Relaxed structures from a DFT study of these cases:
- (cyclopentadienyl)tris(dimethylamido)hafnium adsorbed on a full inhibitor layer of trimethoxy(propyl)silane (bound by Si(nPr)(OMe)3 → SiC6H15O3* + ½ H2; 1.9 per nm²) on bare Ru(0001)
- the reaction HfCp(NMe2)3 → C11H22HfN3* + H* (by C-H scission; HfCp(NMe2)3 = (cyclopentadienyl)tris(dimethylamido)hafnium) at a full inhibitor layer of trimethoxy(propyl)silane (bound by Si(nPr)(OMe)3 → SiC6H15O3* + ½ H2; 1.9 per nm²) on bare Ru(0001)
- the reaction [C6H15O3Si]* + HfCp(NMe2)3 → NMe2* + [C6H15O3Si]Hf(C5H5)(NMe2)2* (HfCp(NMe2)3 = (cyclopentadienyl)tris(dimethylamido)hafnium) at a full inhibitor layer of trimethoxy(propyl)silane (bound by Si(nPr)(OMe)3 → SiC6H15O3* + ½ H2; 1.9 per nm²) on bare Ru(0001)
- the reaction HfCp(NMe2)3 → Hf(C5H5)(NMe2)2* + NMe2* (HfCp(NMe2)3 = (cyclopentadienyl)tris(dimethylamido)hafnium) at a full inhibitor layer of trimethoxy(propyl)silane (bound by Si(nPr)(OMe)3 → SiC6H15O3* + ½ H2; 1.9 per nm²) on bare Ru(0001)
- (cyclopentadienyl)tris(dimethylamido)hafnium adsorbed on a full inhibitor layer of trimethoxy(propyl)silane (bound by Si(nPr)(OMe)3 → SiC6H15O3* + ½ H2; 1.9 per nm²), less one molecule per cell, on bare Ru(0001)
- the reaction HfCp(NMe2)3 → C11H22HfN3* + H* (by C-H scission; HfCp(NMe2)3 = (cyclopentadienyl)tris(dimethylamido)hafnium) at a full inhibitor layer of trimethoxy(propyl)silane (bound by Si(nPr)(OMe)3 → SiC6H15O3* + ½ H2; 1.9 per nm²), less one molecule per cell, on bare Ru(0001)

They can include metastable forms and reference structures, such as a clean host or a free molecule. Learned potentials proposed many of the starting structures, and made any amorphous part.

A slab (C18H45O9Ru100Si3), relaxed in r2SCAN+rVV10 with the first 50 atoms held:
175
Lattice="13.485 0 0 -6.7425 11.6784 0 0 0 27.5" pbc="T T F"
Ru 0 1.557 6
Ru 2.697 1.557 6
Ru 5.394 1.557 6
Ru 8.091 1.557 6
Ru 10.788 1.557 6
Ru -1.349 3.893 6
Ru 1.348 3.893 6
Ru 4.045 3.893 6
Ru 6.742 3.893 6
Ru 9.439 3.893 6
Ru -2.697 6.229 6
Ru 0 6.229 6
Ru 2.697 6.229 6
Ru 5.394 6.229 6
Ru 8.091 6.229 6
Ru -4.046 8.564 6
Ru -1.349 8.564 6
Ru 1.348 8.564 6
Ru 4.045 8.564 6
Ru 6.742 8.564 6
Ru -5.394 10.9 6
Ru -2.697 10.9 6
Ru 0 10.9 6
Ru 2.697 10.9 6
Ru 5.394 10.9 6
Ru 1.348 0.779 8.126
Ru 4.045 0.779 8.126
Ru 6.742 0.779 8.126
Ru 9.439 0.779 8.126
Ru 12.136 0.779 8.126
Ru 0 3.114 8.126
Ru 2.697 3.114 8.126
Ru 5.394 3.114 8.126
Ru 8.091 3.114 8.126
Ru 10.788 3.114 8.126
Ru -1.349 5.45 8.126
Ru 1.348 5.45 8.126
Ru 4.045 5.45 8.126
Ru 6.742 5.45 8.126
Ru 9.439 5.45 8.126
Ru -2.697 7.786 8.126
Ru 0 7.786 8.126
Ru 2.697 7.786 8.126
Ru 5.394 7.786 8.126
Ru 8.091 7.786 8.126
Ru -4.046 10.121 8.126
Ru -1.349 10.121 8.126
Ru 1.348 10.121 8.126
Ru 4.045 10.121 8.126
Ru 6.742 10.121 8.126
Ru 2.69 1.551 10.246
Ru 8.088 1.554 10.245
Ru 1.35 3.897 10.248
Ru -2.695 6.224 10.239
Ru 0.001 6.222 10.237
Ru 5.389 6.23 10.237
Ru 8.089 6.238 10.25
Ru -1.351 8.571 10.24
Ru 4.043 8.564 10.245
Ru 0.006 1.559 10.254
Ru 5.405 1.554 10.257
Ru 10.783 1.557 10.258
Ru -1.345 3.887 10.26
Ru 4.051 3.892 10.258
Ru 6.742 3.894 10.257
Ru 9.447 3.897 10.266
Ru 2.694 6.229 10.256
Ru -4.057 8.569 10.255
Ru 1.347 8.567 10.272
Ru 6.744 8.567 10.255
Ru -5.396 10.9 10.269
Ru -2.69 10.901 10.256
Ru 0.002 10.903 10.256
Ru 2.689 10.9 10.264
Ru 5.394 10.901 10.263
Ru 1.357 0.794 12.292
Ru 4.022 0.8 12.284
Ru 9.457 0.758 12.283
Ru 12.13 0.76 12.278
Ru 0.055 3.116 12.339
Ru 2.725 3.113 12.29
Ru 5.371 3.128 12.303
Ru 8.102 3.122 12.295
Ru 10.79 3.098 12.339
Ru 4.021 5.447 12.303
Ru 6.726 5.44 12.292
Ru -1.363 5.487 12.327
Ru 1.392 5.459 12.283
Ru 9.423 5.456 12.275
Ru -2.692 7.797 12.268
Ru -0.013 7.774 12.295
Ru 2.719 7.77 12.298
Ru 5.344 7.782 12.281
Ru -4.02 10.128 12.346
Ru -1.36 10.105 12.276
Ru 4.038 10.13 12.285
Ru 6.702 10.131 12.35
Ru 6.741 0.794 12.385
Ru 8.076 7.745 12.352
Ru 1.348 10.116 12.358
H 8.454 2.827 14.312
H 6.68 5.719 14.396
H -0.41 7.656 14.37
C -1.572 5.785 14.458
C 7.99 7.462 14.517
H 5.45 0.56 14.617
C 6.487 0.922 14.556
H 5.787 2.974 14.56
O 10.975 3.065 14.622
O 0.134 3.43 14.61
H -2.624 6.053 14.644
O -4.092 9.983 14.604
O 1.171 10.029 14.648
H 12.016 1.264 14.732
H 5.831 7.232 14.664
O 6.732 10.068 14.659
H 8.895 6.916 14.824
H 1.892 8.105 14.752
H 3.263 0.256 14.865
H 10.239 1.163 14.883
H 4.79 10.657 14.871
C 6.748 6.69 14.955
H 2.083 3.031 15.102
Si -1.294 4.118 15.091
C -0.661 6.834 15.095
Si 8.046 9.167 15.129
H 0.971 1.65 15.24
C 11.118 1.741 15.158
C 6.485 2.34 15.152
C 7.835 3.027 15.218
H 7.754 4.106 15.334
C 1.949 9.032 15.33
C 1.083 2.725 15.419
H 0.31 6.402 15.367
H 2.992 9.347 15.378
C -3.436 10.979 15.4
C 5.587 10.245 15.498
H -2.4 10.669 15.534
Si 0.649 11.347 15.526
H -2.23 8.026 15.949
H 5.259 9.289 15.915
H 8.454 2.625 16.022
H 11.209 1.784 16.248
H 6.044 2.342 16.162
O 8.666 0.314 16.338
C -1.314 7.528 16.284
H 1.546 8.863 16.332
H 5.833 10.932 16.31
C 6.651 6.325 16.438
H -3.934 11.078 16.367
H 0.918 2.962 16.47
H 5.796 5.668 16.618
O -1.219 3.986 16.737
H -0.672 8.291 16.724
O -0.282 10.612 16.686
H 7.552 5.803 16.772
O 7.997 9.364 16.77
H 10.409 4.911 17.028
H -1.583 6.801 17.054
H 6.535 7.219 17.053
H 3.527 11.007 17.191
H 5.12 0.404 17.301
H -4.418 7.665 17.339
C -2.367 4.241 17.529
C 2.573 11.462 17.475
C -4.609 8.695 17.657
H -3.647 9.215 17.722
C -0.897 11.37 17.71
H 10.595 3.306 17.757
H 1.966 10.705 17.98
H 9.517 0.597 18.177
H 6.581 0.254 18.297
H -1.423 10.682 18.375
H -2.054 4.704 18.466
H 8.418 8.676 18.647

A slab (C29H68HfN3O9Ru100Si3, net moment 1 μB), relaxed in r2SCAN+rVV10 with the first 50 atoms held:
213
Lattice="13.485 0 0 -6.7425 11.6784 0 0 0 30" pbc="T T F"
Ru 0 1.557 6
Ru 2.697 1.557 6
Ru 5.394 1.557 6
Ru 8.091 1.557 6
Ru 10.788 1.557 6
Ru -1.349 3.893 6
Ru 1.348 3.893 6
Ru 4.045 3.893 6
Ru 6.742 3.893 6
Ru 9.439 3.893 6
Ru -2.697 6.229 6
Ru 0 6.229 6
Ru 2.697 6.229 6
Ru 5.394 6.229 6
Ru 8.091 6.229 6
Ru -4.046 8.564 6
Ru -1.349 8.564 6
Ru 1.348 8.564 6
Ru 4.045 8.564 6
Ru 6.742 8.564 6
Ru -5.394 10.9 6
Ru -2.697 10.9 6
Ru 0 10.9 6
Ru 2.697 10.9 6
Ru 5.394 10.9 6
Ru 1.348 0.779 8.126
Ru 4.045 0.779 8.126
Ru 6.742 0.779 8.126
Ru 9.439 0.779 8.126
Ru 12.136 0.779 8.126
Ru 0 3.114 8.126
Ru 2.697 3.114 8.126
Ru 5.394 3.114 8.126
Ru 8.091 3.114 8.126
Ru 10.788 3.114 8.126
Ru -1.349 5.45 8.126
Ru 1.348 5.45 8.126
Ru 4.045 5.45 8.126
Ru 6.742 5.45 8.126
Ru 9.439 5.45 8.126
Ru -2.697 7.786 8.126
Ru 0 7.786 8.126
Ru 2.697 7.786 8.126
Ru 5.394 7.786 8.126
Ru 8.091 7.786 8.126
Ru -4.046 10.121 8.126
Ru -1.349 10.121 8.126
Ru 1.348 10.121 8.126
Ru 4.045 10.121 8.126
Ru 6.742 10.121 8.126
Ru 2.691 1.541 10.248
Ru 5.407 1.547 10.249
Ru 0 1.559 10.247
Ru 8.09 1.558 10.232
Ru 4.052 3.897 10.246
Ru -2.691 6.226 10.241
Ru 2.696 6.223 10.246
Ru 5.396 6.227 10.232
Ru -1.35 8.569 10.247
Ru 4.046 8.564 10.248
Ru 10.786 1.554 10.256
Ru -1.345 3.891 10.259
Ru 1.336 3.905 10.257
Ru 6.741 3.898 10.254
Ru 9.438 3.896 10.254
Ru 0.005 6.217 10.253
Ru 8.089 6.24 10.258
Ru -4.056 8.568 10.258
Ru 1.344 8.567 10.282
Ru 6.743 8.568 10.258
Ru -5.4 10.893 10.265
Ru -2.688 10.897 10.257
Ru 0.004 10.906 10.257
Ru 2.686 10.901 10.267
Ru 5.391 10.906 10.257
Ru 1.343 0.783 12.279
Ru 4.029 0.781 12.271
Ru 9.45 0.768 12.288
Ru 12.121 0.763 12.275
Ru 0.011 3.097 12.342
Ru 2.701 3.056 12.259
Ru 5.4 3.112 12.294
Ru 8.085 3.135 12.272
Ru 10.761 3.099 12.317
Ru 4.009 5.431 12.341
Ru 6.732 5.434 12.29
Ru 9.416 5.446 12.276
Ru -1.36 5.482 12.332
Ru -2.691 7.795 12.273
Ru -0.013 7.782 12.299
Ru 2.714 7.827 12.288
Ru 5.364 7.788 12.275
Ru -4.023 10.132 12.344
Ru -1.349 10.089 12.28
Ru 4.029 10.138 12.292
Ru 6.687 10.132 12.347
Ru 6.745 0.819 12.379
Ru 1.44 5.46 12.371
Ru 8.079 7.753 12.362
Ru 1.338 10.129 12.37
N 2.808 5.336 14.084
H 5.253 2.887 14.305
H 5.314 0.328 14.408
H 2.705 3.205 14.367
H 3.072 7.407 14.442
H -0.24 7.474 14.378
C 6.239 0.93 14.499
O 10.737 3.202 14.529
C -1.577 5.735 14.47
H 6.735 5.783 14.499
C 8.012 7.545 14.539
H -2.649 5.965 14.605
O -4.137 10.109 14.625
H 9.297 1.775 14.673
O -0.062 3.19 14.652
H 5.864 7.295 14.67
O 6.686 10.119 14.655
H 3.184 0.401 14.782
O 1.013 10.229 14.786
H 7.67 3.39 14.855
C 2.809 4.153 14.933
H 8.923 7.019 14.86
H 4.767 10.785 14.868
H 1.289 1.696 15.011
C 3.02 6.455 14.986
C 6.778 6.775 15.008
H -0.396 1.177 15.071
C 5.822 2.283 15.069
Si -1.425 4.046 15.078
C -0.749 6.825 15.138
Si 8.022 9.254 15.138
C 0.291 1.982 15.346
C 10.139 2.132 15.265
H 1.36 8.281 15.277
H 2.787 9.336 15.342
H 10.843 1.31 15.412
H -2.367 8.215 15.374
C 5.492 10.196 15.44
C -3.607 11.184 15.414
H 3.746 4.09 15.503
H 3.973 6.341 15.523
C 6.914 3.174 15.623
H 1.973 4.189 15.644
H 5.077 9.198 15.613
C 1.719 9.262 15.561
Si 0.414 11.518 15.629
H 0.086 6.401 15.712
H 2.225 6.511 15.745
H -2.607 10.901 15.743
H 5.043 2.147 15.84
H 6.494 4.126 15.937
C -1.593 7.75 15.998
H 9.775 2.502 16.22
H -4.252 11.38 16.274
H 0.276 2.155 16.424
H -1.013 8.558 16.446
H 5.715 10.674 16.397
O 8.363 0.545 16.49
H 7.416 2.713 16.476
C 6.683 6.524 16.514
H 1.543 9.409 16.63
O -1.426 3.86 16.723
H 5.785 5.956 16.775
H -2.089 7.191 16.797
O 7.954 9.483 16.778
O -0.537 10.812 16.798
H 10.206 4.822 16.923
H 7.552 5.96 16.868
H 6.646 7.466 17.063
H 3.1 2.488 17.328
H 3.213 11.194 17.319
C -2.468 4.396 17.527
H -4.453 7.855 17.511
H -3.594 9.407 17.544
C 9.052 0.058 17.62
H 4.72 0.332 17.623
C -4.574 8.932 17.668
H 5.331 3.335 17.824
H 0.228 5.052 17.822
H 0.7 7.691 17.779
C -1.059 11.558 17.883
H 5.249 8.861 18.124
H 6.36 0.685 18.193
H 9.352 0.91 18.238
H 1.703 3.146 18.191
H 10.603 3.601 18.153
H -2.068 5.18 18.176
H 3.497 8.646 18.171
H 1.689 11.068 18.228
C 2.762 2.908 18.289
N 3.527 4.081 18.642
C 0.826 7.044 18.634
C 0.539 5.653 18.666
H -4.921 9.102 18.689
H -1.211 10.883 18.729
C 4.938 3.746 18.763
C 4.409 8.602 18.783
H 2.87 2.111 19.043
H 5.538 4.63 19.002
Hf 3.017 5.996 19.11
N 4.574 7.285 19.372
H 6.683 7.338 19.505
H 5.11 2.998 19.553
H 4.336 9.39 19.551
C 1.207 7.439 19.942
C 0.769 5.189 19.974
C 5.794 7.202 20.14
H 1.498 8.434 20.247
H 0.682 4.166 20.31
H 5.875 6.232 20.635
C 1.216 6.281 20.765
H 5.83 7.975 20.922
H 1.449 6.249 21.818

A slab (C18H45O9Ru100Si3), relaxed in r2SCAN+rVV10 with the first 50 atoms held:
175
Lattice="13.485 0 0 -6.7425 11.6784 0 0 0 27.5" pbc="T T F"
Ru 0 1.557 6
Ru 2.697 1.557 6
Ru 5.394 1.557 6
Ru 8.091 1.557 6
Ru 10.788 1.557 6
Ru -1.349 3.893 6
Ru 1.348 3.893 6
Ru 4.045 3.893 6
Ru 6.742 3.893 6
Ru 9.439 3.893 6
Ru -2.697 6.229 6
Ru 0 6.229 6
Ru 2.697 6.229 6
Ru 5.394 6.229 6
Ru 8.091 6.229 6
Ru -4.046 8.564 6
Ru -1.349 8.564 6
Ru 1.348 8.564 6
Ru 4.045 8.564 6
Ru 6.742 8.564 6
Ru -5.394 10.9 6
Ru -2.697 10.9 6
Ru 0 10.9 6
Ru 2.697 10.9 6
Ru 5.394 10.9 6
Ru 1.348 0.779 8.126
Ru 4.045 0.779 8.126
Ru 6.742 0.779 8.126
Ru 9.439 0.779 8.126
Ru 12.136 0.779 8.126
Ru 0 3.114 8.126
Ru 2.697 3.114 8.126
Ru 5.394 3.114 8.126
Ru 8.091 3.114 8.126
Ru 10.788 3.114 8.126
Ru -1.349 5.45 8.126
Ru 1.348 5.45 8.126
Ru 4.045 5.45 8.126
Ru 6.742 5.45 8.126
Ru 9.439 5.45 8.126
Ru -2.697 7.786 8.126
Ru 0 7.786 8.126
Ru 2.697 7.786 8.126
Ru 5.394 7.786 8.126
Ru 8.091 7.786 8.126
Ru -4.046 10.121 8.126
Ru -1.349 10.121 8.126
Ru 1.348 10.121 8.126
Ru 4.045 10.121 8.126
Ru 6.742 10.121 8.126
Ru 8.102 1.549 10.231
Ru 2.687 1.553 10.247
Ru 10.782 1.552 10.246
Ru 4.045 3.89 10.247
Ru -2.688 6.22 10.248
Ru -0.003 6.225 10.241
Ru 5.387 6.233 10.242
Ru 8.09 6.237 10.248
Ru -1.342 8.575 10.239
Ru 4.043 8.566 10.247
Ru 6.746 8.562 10.25
Ru 0 1.555 10.261
Ru 5.383 1.557 10.255
Ru -1.345 3.892 10.258
Ru 1.343 3.894 10.252
Ru 6.731 3.893 10.257
Ru 9.449 3.892 10.254
Ru 2.696 6.226 10.253
Ru -4.056 8.569 10.266
Ru 1.344 8.559 10.26
Ru -5.39 10.9 10.27
Ru -2.696 10.899 10.254
Ru 0 10.894 10.265
Ru 2.695 10.911 10.264
Ru 5.39 10.905 10.26
Ru 1.35 0.8 12.287
Ru 4.042 0.795 12.298
Ru 6.743 0.785 12.317
Ru 12.102 0.778 12.286
Ru 2.723 3.112 12.292
Ru 5.336 3.128 12.294
Ru 8.093 3.13 12.298
Ru 10.785 3.09 12.288
Ru 4.033 5.44 12.295
Ru 6.715 5.439 12.297
Ru 9.436 5.443 12.273
Ru 1.372 5.462 12.29
Ru -2.671 7.792 12.276
Ru 0.006 7.786 12.286
Ru 2.717 7.761 12.291
Ru 5.339 7.784 12.278
Ru -4.016 10.131 12.346
Ru -1.341 10.129 12.284
Ru 4.049 10.128 12.283
Ru 6.721 10.127 12.333
Ru 9.391 0.807 12.417
Ru 0 3.111 12.351
Ru -1.373 5.456 12.362
Ru 8.077 7.742 12.352
Ru 1.36 10.071 12.35
H 6.995 0.76 14.164
C 8.113 1.116 14.211
H 7.764 3.37 14.153
H -2.464 7.692 14.321
H 6.772 5.668 14.357
C -1.759 5.625 14.502
C 8.034 7.444 14.526
O -0.026 3.256 14.612
O -4.042 9.956 14.628
O 6.795 10.063 14.551
H -2.783 5.245 14.664
H 5.889 7.146 14.738
H -0.743 7.532 14.66
O 1.665 10.054 14.658
H 1.936 5.945 14.765
H 8.959 6.92 14.806
H -2.79 11.56 14.828
H 1.736 2.237 14.917
C 8.041 2.513 14.854
C -1.719 7.093 14.914
H 2.739 8.304 14.874
H 4.777 9.818 14.91
H 10.187 2.717 15.023
C 6.83 6.618 14.962
H 5.379 11.476 15.01
H 0.245 1.285 15.142
Si 8.06 9.154 15.125
C 0.718 2.253 15.32
C 5.61 10.44 15.258
H 2.297 0.168 15.414
H 1.031 8.223 15.374
C 1.927 8.844 15.378
C -3.634 11.12 15.365
Si 1.834 11.509 15.442
H 7.162 2.564 15.514
Si -0.664 4.529 15.486
C 9.286 2.948 15.601
H 2.384 4.479 15.652
H 9.269 4.024 15.787
C 1.896 5.454 15.75
H -0.791 10.571 15.777
O 3.298 11.59 16.129
O 0.564 5.333 16.218
H 5.687 0.571 16.294
H 5.766 10.322 16.33
H 0.728 2.47 16.391
C 6.811 6.152 16.418
C -2.041 7.407 16.372
H 2.219 9.068 16.408
H -3.334 10.83 16.375
H 2.46 6.064 16.461
H -2.12 8.487 16.528
H 9.373 2.449 16.567
H 5.992 5.449 16.586
C -0.573 11.304 16.565
O -1.425 3.711 16.695
H 7.748 5.649 16.677
H -2.989 6.95 16.662
O 7.909 9.45 16.738
O 0.821 11.483 16.742
H -1.257 7.023 17.029
H 6.678 6.998 17.095
H 11.141 1.068 17.411
C 10.403 0.262 17.453
H -0.999 10.949 17.506
H 10.678 4.856 17.741
H 8.748 7.8 17.691
C -4.898 8.871 17.831
C -1.902 4.259 17.904
H 4.108 11.073 17.945
H 9.538 0.587 18.036
H -3.926 9.349 17.988
H -1.147 4.89 18.384
H 11.333 3.437 18.578
H 7.979 9.019 18.726

A slab (C29H68HfN3O9Ru100Si3), relaxed in r2SCAN+rVV10 with the first 50 atoms held:
213
Lattice="13.485 0 0 -6.7425 11.6784 0 0 0 30" pbc="T T F"
Ru 0 1.557 6
Ru 2.697 1.557 6
Ru 5.394 1.557 6
Ru 8.091 1.557 6
Ru 10.788 1.557 6
Ru -1.349 3.893 6
Ru 1.348 3.893 6
Ru 4.045 3.893 6
Ru 6.742 3.893 6
Ru 9.439 3.893 6
Ru -2.697 6.229 6
Ru 0 6.229 6
Ru 2.697 6.229 6
Ru 5.394 6.229 6
Ru 8.091 6.229 6
Ru -4.046 8.564 6
Ru -1.349 8.564 6
Ru 1.348 8.564 6
Ru 4.045 8.564 6
Ru 6.742 8.564 6
Ru -5.394 10.9 6
Ru -2.697 10.9 6
Ru 0 10.9 6
Ru 2.697 10.9 6
Ru 5.394 10.9 6
Ru 1.348 0.779 8.126
Ru 4.045 0.779 8.126
Ru 6.742 0.779 8.126
Ru 9.439 0.779 8.126
Ru 12.136 0.779 8.126
Ru 0 3.114 8.126
Ru 2.697 3.114 8.126
Ru 5.394 3.114 8.126
Ru 8.091 3.114 8.126
Ru 10.788 3.114 8.126
Ru -1.349 5.45 8.126
Ru 1.348 5.45 8.126
Ru 4.045 5.45 8.126
Ru 6.742 5.45 8.126
Ru 9.439 5.45 8.126
Ru -2.697 7.786 8.126
Ru 0 7.786 8.126
Ru 2.697 7.786 8.126
Ru 5.394 7.786 8.126
Ru 8.091 7.786 8.126
Ru -4.046 10.121 8.126
Ru -1.349 10.121 8.126
Ru 1.348 10.121 8.126
Ru 4.045 10.121 8.126
Ru 6.742 10.121 8.126
Ru 2.682 1.567 10.241
Ru 10.788 1.561 10.248
Ru 1.342 3.897 10.248
Ru -2.688 6.226 10.248
Ru 2.689 6.221 10.248
Ru 5.389 6.231 10.241
Ru -1.347 8.567 10.24
Ru 4.051 8.564 10.241
Ru 5.391 10.898 10.247
Ru 8.087 1.55 10.259
Ru 0.007 1.557 10.252
Ru 5.399 1.555 10.251
Ru -1.347 3.897 10.259
Ru 4.035 3.884 10.255
Ru 6.739 3.887 10.262
Ru 9.448 3.895 10.251
Ru -0.004 6.224 10.251
Ru 8.092 6.24 10.257
Ru -4.058 8.564 10.27
Ru 1.345 8.562 10.253
Ru 6.751 8.56 10.262
Ru -5.393 10.898 10.262
Ru -2.692 10.898 10.256
Ru 0.003 10.904 10.253
Ru 2.692 10.894 10.256
Ru 1.318 0.787 12.276
Ru 4.039 0.774 12.275
Ru 9.475 0.781 12.323
Ru 12.145 0.774 12.264
Ru -0.012 3.107 12.326
Ru 5.409 3.141 12.283
Ru 8.115 3.142 12.287
Ru 10.78 3.115 12.277
Ru 6.737 5.424 12.29
Ru 9.428 5.426 12.283
Ru 1.349 5.481 12.29
Ru 4.043 5.473 12.288
Ru -2.672 7.796 12.277
Ru 0.001 7.774 12.282
Ru 2.716 7.762 12.292
Ru 5.347 7.779 12.287
Ru -4.013 10.115 12.339
Ru -1.346 10.102 12.276
Ru 1.342 10.073 12.333
Ru 4.058 10.099 12.267
Ru 6.713 10.14 12.344
Ru 6.74 0.801 12.38
Ru 2.714 3.128 12.405
Ru -1.365 5.474 12.432
Ru 8.074 7.745 12.393
H 4.143 1.144 14.292
N 3.046 2.969 14.369
H 6.723 5.74 14.547
O 9.556 0.575 14.566
C 6.653 0.854 14.576
H 5.795 2.847 14.578
H -2.828 5.219 14.631
C -1.795 5.624 14.621
C 7.968 7.507 14.609
H -2.608 7.615 14.646
O -4.035 10.014 14.614
O 1.301 10.06 14.65
O 6.807 10.155 14.649
H 8.298 3.155 14.742
H 5.812 7.224 14.685
H 5.813 0.18 14.763
H 2.438 0.98 14.762
H 11.526 0.997 14.787
H 3.311 4.986 14.792
H 2.047 8.169 14.765
H 4.823 10.559 14.794
H 0.284 1.181 14.871
C 3.301 1.652 14.852
O -0.418 3.096 14.852
H 1.143 6.147 14.879
H 8.868 6.935 14.879
H -0.897 7.578 14.934
H -2.006 9.84 14.903
H 10.437 2.345 15.1
C 6.728 6.732 15.052
Si 1.377 11.656 15.121
C 6.405 2.207 15.245
C -1.825 7.049 15.185
Si 8.089 9.228 15.162
H 3.202 9.423 15.219
C 10.577 1.272 15.251
C 3.441 4.015 15.28
C 2.16 9.118 15.297
C -2.887 10.22 15.435
C 5.617 10.176 15.439
C 0.2 2.023 15.567
C 7.65 2.99 15.62
H 4.493 3.943 15.59
Si -0.861 4.459 15.624
H -2.761 11.279 15.637
H 5.346 9.171 15.774
H 3.646 1.649 15.899
H 1.194 2.332 15.877
H 7.393 3.976 16.011
C 1.202 6.173 15.977
H 5.798 2.077 16.155
H 2.834 4 16.203
H 10.566 1.006 16.312
H 2.238 6.102 16.287
H 0.749 7.092 16.344
H 5.76 10.826 16.306
H -0.402 1.74 16.434
H 8.23 2.457 16.379
H 1.878 9.02 16.351
H -3.004 9.701 16.384
H 10.029 3.899 16.454
O 0.47 5.052 16.528
C 6.572 6.475 16.552
H 5.736 5.794 16.743
C -2.091 7.135 16.686
O -5.449 9.599 16.782
O 1.655 11.599 16.763
H -3.033 6.638 16.938
H 7.476 6.02 16.971
O -1.499 3.974 17.144
H 6.385 7.403 17.1
H -2.139 8.162 17.051
H -1.299 6.641 17.253
H 0.11 10.3 17.304
C 10.594 3.735 17.37
H 6.559 0.338 17.645
H 1.51 0.889 17.587
C 0.588 11.238 17.619
H 10.445 2.708 17.705
H 8.76 7.874 17.694
H 2.433 2.387 17.791
C -4.993 8.91 17.917
H 10.222 4.422 18.129
H 3.526 6.536 18.22
C 1.784 1.675 18.304
H 1.815 6.946 18.348
H -4.115 9.414 18.339
H 0.984 11.101 18.628
H 12.925 0.577 18.671
Hf 0.329 4.326 18.66
H 7.705 8.903 18.678
C 2.611 6.352 18.802
N 0.599 2.325 18.85
N 2.28 4.941 18.851
H 4.262 4.22 19.005
H 2.367 1.194 19.104
H -2.405 6.021 19.136
C -0.264 1.315 19.431
C 3.321 4.24 19.575
C -1.628 5.591 19.746
H 12.313 1.751 19.843
H 3.037 3.214 19.796
H 2.784 6.756 19.814
H -0.143 7.246 19.843
C -0.433 6.244 20.124
H 0.25 0.762 20.23
H 11.08 3.564 20.22
C -1.623 4.3 20.316
H 3.537 4.738 20.535
C 0.309 5.356 20.939
C -0.423 4.156 21.055
H 1.273 5.557 21.381
H -0.116 3.279 21.604
